Relaxed structures: Pnma Ir3Si4(100) on P4/mmm MnIr(110)

2 cells of Ir3Si4(100) on 3 of MnIr(110), with [010] along [001]; the film is strained by +0.0% and −2.5% in the plane and +0.8% along its normal. The learned potential PET-MAD placed the film on the substrate, for up to three pairs of terminations. DFT then relaxed up to 6 Å on each side of the interface, with the rest of the substrate held and the rest of the film rigid, and the same atoms of each slab alone.

The interface (42 Ir, 18 Mn and 32 Si atoms), relaxed in r2SCAN+rVV10:
92
Lattice="3.5982 0 0 0 11.5754 0 0 0 43.2" pbc="T T F"
Ir 1.799 0 6.92
Mn 0 1.929 6.92
Ir 1.799 3.858 6.92
Mn 0 5.788 6.92
Ir 1.799 7.717 6.92
Mn 0 9.646 6.92
Mn 0 0 8.85
Ir 1.799 1.929 8.85
Mn 0 3.858 8.85
Ir 1.799 5.788 8.85
Mn 0 7.717 8.85
Ir 1.799 9.646 8.85
Ir 1.799 0 10.779
Mn 0 1.929 10.779
Ir 1.799 3.858 10.779
Mn 0 5.788 10.779
Ir 1.799 7.717 10.779
Mn 0 9.646 10.779
Mn 0.001 0.001 12.704
Ir 1.8 1.921 12.705
Mn 0.001 3.842 12.714
Ir 1.8 5.793 12.679
Mn 0.001 7.738 12.726
Ir 1.801 9.656 12.707
Mn 0.002 5.782 14.522
Ir 1.802 11.551 14.634
Mn 0.003 1.928 14.671
Ir 1.801 3.812 14.65
Ir 1.801 7.802 14.68
Mn 0.003 9.645 14.723
Ir 1.802 5.813 16.268
Mn 0.004 11.571 16.459
Ir 1.803 1.916 16.592
Mn 0.004 7.741 16.807
Ir 1.804 9.649 16.78
Mn 0.004 3.896 16.854
Si 1.806 0.076 18.185
Si 1.809 5.566 18.447
Ir 1.808 8.004 19.089
Ir 0.008 10.303 19.113
Ir 1.808 2.269 19.229
Ir 0.009 4.446 19.446
Si 0.009 0.974 19.786
Si 0.009 6.755 19.776
Si 1.808 9.838 20.73
Si 1.809 4.015 20.947
Si 1.81 1.47 21.591
Si 1.81 7.283 21.568
Ir 0.011 11.432 21.943
Ir 0.011 5.709 22.014
Ir 1.81 9.176 23.113
Ir 1.81 3.38 23.205
Si 0.011 1.737 23.508
Si 0.011 7.567 23.508
Si 0.011 4.963 24.274
Si 0.011 10.751 24.274
Si 1.811 2.274 25.282
Si 1.811 8.062 25.282
Ir 0.013 0.977 25.869
Ir 1.809 4.518 25.913
Ir 0.013 6.764 25.869
Ir 1.809 10.306 25.913
Si 0.008 3.231 26.941
Si 0.008 9.018 26.941
Si 1.807 0.338 27.692
Si 1.807 6.126 27.692
Ir 0.007 1.629 28.724
Ir 0.007 7.417 28.724
Ir 1.807 3.872 28.763
Ir 1.807 9.659 28.763
Si 0.009 5.168 29.351
Si 0.009 10.955 29.351
Si 1.809 2.077 30.359
Si 1.809 7.865 30.359
Si 1.805 4.673 31.12
Si 1.805 10.46 31.12
Ir 0.005 0.512 31.471
Ir 0.005 6.3 31.471
Ir 1.807 2.813 32.645
Ir 1.807 8.601 32.645
Si 0.008 4.403 33.063
Si 0.008 10.19 33.063
Si 0.009 1.217 33.764
Si 0.009 7.005 33.764
Si 1.807 3.882 34.886
Si 1.807 9.669 34.886
Ir 1.806 1.599 35.313
Ir 1.806 7.386 35.313
Ir 0.008 5.166 35.351
Ir 0.008 10.954 35.351
Si 0.011 2.827 36.303
Si 0.011 8.614 36.303

The strained slab of Pnma Ir3Si4(100) alone (24 Ir and 32 Si atoms), relaxed in r2SCAN+rVV10:
56
Lattice="3.5982 0 0 0 11.5754 0 0 0 32" pbc="T T F"
Si 1.792 4.759 6.973
Si 1.792 10.547 6.974
Ir 1.792 1.31 7.991
Ir 3.591 3.548 7.998
Ir 1.792 7.098 7.991
Ir 3.591 9.335 7.998
Si 3.591 0.025 8.395
Si 3.591 5.812 8.395
Si 1.792 3.164 9.551
Si 1.792 8.952 9.551
Si 1.792 0.547 10.265
Si 1.792 6.334 10.265
Ir 3.591 4.743 10.658
Ir 3.591 10.531 10.658
Ir 1.792 2.447 11.836
Ir 1.792 8.234 11.836
Si 3.591 0.832 12.185
Si 3.591 6.62 12.185
Si 3.591 4.038 12.956
Si 3.591 9.825 12.956
Si 1.793 1.349 13.964
Si 1.793 7.137 13.964
Ir 3.593 0.051 14.55
Ir 1.791 3.593 14.595
Ir 3.593 5.839 14.55
Ir 1.791 9.381 14.595
Si 3.589 2.305 15.623
Si 3.589 8.093 15.623
Si 1.789 5.2 16.373
Si 1.789 10.988 16.373
Ir 3.588 0.704 17.405
Ir 1.79 2.946 17.444
Ir 3.588 6.491 17.405
Ir 1.79 8.734 17.444
Si 3.589 4.242 18.032
Si 3.589 10.03 18.032
Si 1.791 1.152 19.041
Si 1.791 6.939 19.041
Si 1.787 3.748 19.802
Si 1.787 9.535 19.802
Ir 3.586 5.375 20.152
Ir 3.586 11.162 20.152
Ir 1.789 1.887 21.326
Ir 1.789 7.675 21.326
Si 3.588 3.477 21.745
Si 3.588 9.265 21.745
Si 3.589 0.291 22.445
Si 3.589 6.079 22.445
Si 1.789 2.956 23.568
Si 1.789 8.744 23.568
Ir 1.788 0.673 23.994
Ir 3.588 4.241 24.032
Ir 1.788 6.461 23.994
Ir 3.588 10.028 24.032
Si 3.592 1.901 24.985
Si 3.592 7.689 24.985

The interface (42 Ir, 18 Mn and 32 Si atoms), relaxed in r2SCAN+rVV10:
92
Lattice="3.5982 0 0 0 11.5754 0 0 0 43.2" pbc="T T F"
Ir 1.799 0 6.813
Mn 0 1.929 6.813
Ir 1.799 3.858 6.813
Mn 0 5.788 6.813
Ir 1.799 7.717 6.813
Mn 0 9.646 6.813
Mn 0 0 8.742
Ir 1.799 1.929 8.742
Mn 0 3.858 8.742
Ir 1.799 5.788 8.742
Mn 0 7.717 8.742
Ir 1.799 9.646 8.742
Ir 1.799 0 10.671
Mn 0 1.929 10.671
Ir 1.799 3.858 10.671
Mn 0 5.788 10.671
Ir 1.799 7.717 10.671
Mn 0 9.646 10.671
Ir 1.817 1.925 12.594
Mn 0.001 3.859 12.618
Ir 1.784 5.785 12.583
Mn 3.581 7.718 12.588
Ir 1.8 9.644 12.613
Mn 0.014 11.565 12.604
Mn 0.056 1.933 14.491
Mn 3.563 5.771 14.51
Ir 1.75 7.717 14.521
Ir 1.807 3.867 14.555
Mn 3.595 9.643 14.596
Ir 1.828 11.54 14.558
Mn 3.493 7.727 16.326
Ir 1.896 1.963 16.387
Ir 1.681 5.804 16.421
Mn 0.068 11.531 16.432
Mn 3.573 3.932 16.684
Ir 1.756 9.629 16.731
Si 0.419 1.818 18.149
Si 1.492 7.643 18.143
Ir 2.236 0.241 18.56
Ir 3.3 6.134 18.551
Ir 0.648 3.695 19.62
Ir 1.264 9.534 19.642
Si 2.469 2.149 20.028
Si 3.047 7.967 20.05
Si 2.794 5.443 20.77
Si 2.777 11.227 20.782
Si 0.879 2.772 21.768
Si 1.065 8.547 21.774
Ir 2.704 1.469 22.407
Ir 1.009 4.995 22.427
Ir 2.842 7.254 22.413
Ir 0.954 10.777 22.423
Si 2.771 3.715 23.445
Si 2.785 9.496 23.449
Si 0.977 0.821 24.214
Si 0.977 6.609 24.214
Ir 2.775 2.112 25.246
Ir 2.775 7.9 25.246
Ir 0.977 4.355 25.285
Ir 0.977 10.143 25.285
Si 2.777 5.651 25.873
Si 2.777 11.438 25.873
Si 0.979 2.56 26.881
Si 0.979 8.348 26.881
Si 0.975 5.156 27.642
Si 0.975 10.944 27.642
Ir 2.774 0.993 27.995
Ir 2.774 6.78 27.995
Ir 0.979 3.257 29.188
Ir 0.979 9.045 29.188
Si 2.777 4.883 29.546
Si 2.777 10.67 29.546
Si 2.779 1.697 30.302
Si 2.779 7.485 30.302
Si 0.977 4.377 31.326
Si 0.977 10.165 31.326
Ir 0.977 2.131 31.902
Ir 2.775 5.67 31.895
Ir 0.977 7.919 31.902
Ir 2.775 11.458 31.895
Si 2.78 3.417 32.983
Si 2.78 9.205 32.983
Si 0.98 0.585 33.759
Si 0.98 6.372 33.759
Ir 0.981 2.851 34.715
Ir 0.981 8.639 34.715
Ir 2.779 5.095 34.759
Ir 2.779 10.883 34.759
Si 2.78 1.567 35.401
Si 2.78 7.355 35.401
Si 0.978 4.578 36.321
Si 0.978 10.366 36.321

The strained slab of Pnma Ir3Si4(100) alone (24 Ir and 32 Si atoms), relaxed in r2SCAN+rVV10:
56
Lattice="3.5982 0 0 0 11.5754 0 0 0 32" pbc="T T F"
Si 0.977 1.84 6.922
Si 0.977 7.628 6.922
Ir 2.776 0.418 7.306
Ir 2.776 6.206 7.306
Ir 0.977 3.765 8.409
Ir 0.977 9.553 8.409
Si 2.776 2.239 8.729
Si 2.776 8.027 8.729
Si 2.776 5.389 9.471
Si 2.776 11.177 9.471
Si 0.977 2.753 10.488
Si 0.977 8.541 10.488
Ir 2.776 1.461 11.101
Ir 2.776 7.249 11.101
Ir 0.977 4.985 11.163
Ir 0.977 10.773 11.163
Si 2.776 3.706 12.154
Si 2.776 9.494 12.154
Si 0.977 0.825 12.928
Si 0.977 6.613 12.928
Ir 2.776 2.116 13.96
Ir 0.978 4.359 13.998
Ir 2.776 7.903 13.96
Ir 0.978 10.146 13.998
Si 2.778 5.654 14.587
Si 2.778 11.442 14.587
Si 0.98 2.564 15.595
Si 0.98 8.352 15.595
Si 0.975 5.16 16.356
Si 0.975 10.947 16.356
Ir 2.775 0.997 16.709
Ir 2.775 6.784 16.709
Ir 0.98 3.261 17.902
Ir 0.98 9.048 17.902
Si 2.778 4.886 18.26
Si 2.778 10.674 18.26
Si 2.779 1.701 19.016
Si 2.779 7.488 19.016
Si 0.978 4.381 20.04
Si 0.978 10.169 20.04
Ir 0.978 2.135 20.616
Ir 2.776 5.674 20.609
Ir 0.978 7.922 20.616
Ir 2.776 11.462 20.609
Si 2.781 3.421 21.697
Si 2.781 9.209 21.697
Si 0.981 0.589 22.473
Si 0.981 6.376 22.473
Ir 0.982 2.855 23.429
Ir 0.982 8.643 23.429
Ir 2.78 5.099 23.473
Ir 2.78 10.887 23.473
Si 2.781 1.571 24.115
Si 2.781 7.358 24.115
Si 0.979 4.582 25.034
Si 0.979 10.37 25.034

The interface (42 Ir, 18 Mn and 32 Si atoms), relaxed in r2SCAN+rVV10:
92
Lattice="3.5982 0 0 0 11.5754 0 0 0 43.2" pbc="T T F"
Ir 1.799 0 6.958
Mn 0 1.929 6.958
Ir 1.799 3.858 6.958
Mn 0 5.788 6.958
Ir 1.799 7.717 6.958
Mn 0 9.646 6.958
Mn 0 0 8.887
Ir 1.799 1.929 8.887
Mn 0 3.858 8.887
Ir 1.799 5.788 8.887
Mn 0 7.717 8.887
Ir 1.799 9.646 8.887
Ir 1.799 0 10.816
Mn 0 1.929 10.816
Ir 1.799 3.858 10.816
Mn 0 5.788 10.816
Ir 1.799 7.717 10.816
Mn 0 9.646 10.816
Ir 1.799 1.92 12.7
Mn 0 3.873 12.706
Mn 3.598 11.55 12.732
Ir 1.798 5.818 12.751
Mn 3.597 7.728 12.8
Ir 1.798 9.622 12.795
Mn 3.598 1.936 14.548
Ir 1.799 3.872 14.621
Mn 3.597 5.803 14.664
Ir 1.798 11.544 14.689
Mn 3.597 9.631 14.811
Ir 1.797 7.722 14.865
Mn 3.598 0.244 16.456
Ir 1.799 1.982 16.458
Mn 0 3.71 16.498
Ir 1.797 5.695 16.663
Mn 3.595 7.695 16.876
Ir 1.796 9.682 16.978
Si 3.595 5.456 18.156
Si 3.592 10.595 18.35
Si 1.793 2.341 18.755
Si 1.794 8.163 18.876
Ir 3.592 1.053 19.7
Ir 1.793 4.629 19.66
Ir 3.593 6.949 19.863
Ir 1.793 10.392 19.855
Si 3.592 3.304 20.537
Si 3.592 9.129 20.791
Si 1.794 0.581 21.445
Si 1.794 6.282 21.497
Ir 3.593 1.835 22.503
Ir 1.793 4.073 22.547
Ir 3.593 7.588 22.614
Ir 1.793 9.879 22.625
Si 3.592 11.186 23.149
Si 3.592 5.34 23.151
Si 1.795 2.263 24.179
Si 1.795 8.051 24.179
Si 1.79 4.859 24.94
Si 1.79 10.647 24.94
Ir 3.59 0.696 25.293
Ir 3.59 6.484 25.293
Ir 1.795 2.96 26.487
Ir 1.795 8.748 26.487
Si 3.593 4.586 26.844
Si 3.593 10.373 26.844
Si 3.594 1.4 27.6
Si 3.594 7.188 27.6
Si 1.794 4.089 28.614
Si 1.794 9.877 28.614
Ir 1.796 1.845 29.242
Ir 3.592 5.387 29.196
Ir 1.796 7.633 29.242
Ir 3.592 11.175 29.196
Si 3.597 3.132 30.267
Si 3.597 8.92 30.267
Si 1.799 0.239 31.02
Si 1.799 6.026 31.02
Ir 3.596 4.744 32.028
Ir 3.596 10.531 32.028
Ir 1.798 2.501 32.072
Ir 1.798 8.289 32.072
Si 0 1.194 32.681
Si 0 6.982 32.681
Si 1.798 4.347 33.687
Si 1.798 10.134 33.687
Si 1.799 1.716 34.447
Si 1.799 7.504 34.447
Ir 3.597 0.191 34.796
Ir 3.597 5.978 34.796
Ir 1.798 3.565 35.856
Ir 1.798 9.353 35.856
Si 0 2.133 36.232
Si 0 7.921 36.232

The strained slab of Pnma Ir3Si4(100) alone (24 Ir and 32 Si atoms), relaxed in r2SCAN+rVV10:
56
Lattice="3.5982 0 0 0 11.5754 0 0 0 32" pbc="T T F"
Si 2.977 5.388 6.99
Si 2.977 11.175 6.99
Si 1.177 2.66 7.864
Si 1.177 8.447 7.863
Ir 1.177 4.913 8.511
Ir 1.177 10.701 8.511
Ir 2.976 1.397 8.565
Ir 2.976 7.185 8.565
Si 2.976 3.637 9.522
Si 2.976 9.425 9.522
Si 1.178 0.798 10.283
Si 1.178 6.586 10.283
Ir 2.977 2.085 11.363
Ir 1.177 4.345 11.394
Ir 2.977 7.872 11.364
Ir 1.177 10.133 11.394
Si 2.976 5.636 11.957
Si 2.976 11.424 11.957
Si 1.179 2.52 12.985
Si 1.179 8.308 12.985
Si 1.175 5.116 13.746
Si 1.175 10.904 13.746
Ir 2.974 0.953 14.099
Ir 2.974 6.741 14.099
Ir 1.179 3.217 15.292
Ir 1.179 9.005 15.292
Si 2.978 4.843 15.65
Si 2.978 10.63 15.65
Si 2.979 1.657 16.406
Si 2.979 7.445 16.406
Si 1.179 4.346 17.419
Si 1.179 10.134 17.419
Ir 1.181 2.102 18.047
Ir 2.977 5.644 18.002
Ir 1.181 7.89 18.047
Ir 2.977 11.432 18.002
Si 2.981 3.389 19.072
Si 2.981 9.177 19.072
Si 1.183 0.496 19.826
Si 1.183 6.283 19.826
Ir 2.981 5.001 20.833
Ir 2.981 10.789 20.833
Ir 1.183 2.758 20.878
Ir 1.183 8.546 20.878
Si 2.983 1.452 21.487
Si 2.983 7.239 21.487
Si 1.183 4.604 22.493
Si 1.183 10.391 22.493
Si 1.184 1.973 23.252
Si 1.184 7.761 23.252
Ir 2.982 0.448 23.602
Ir 2.982 6.235 23.602
Ir 1.183 3.822 24.661
Ir 1.183 9.61 24.661
Si 2.983 2.39 25.038
Si 2.983 8.178 25.038
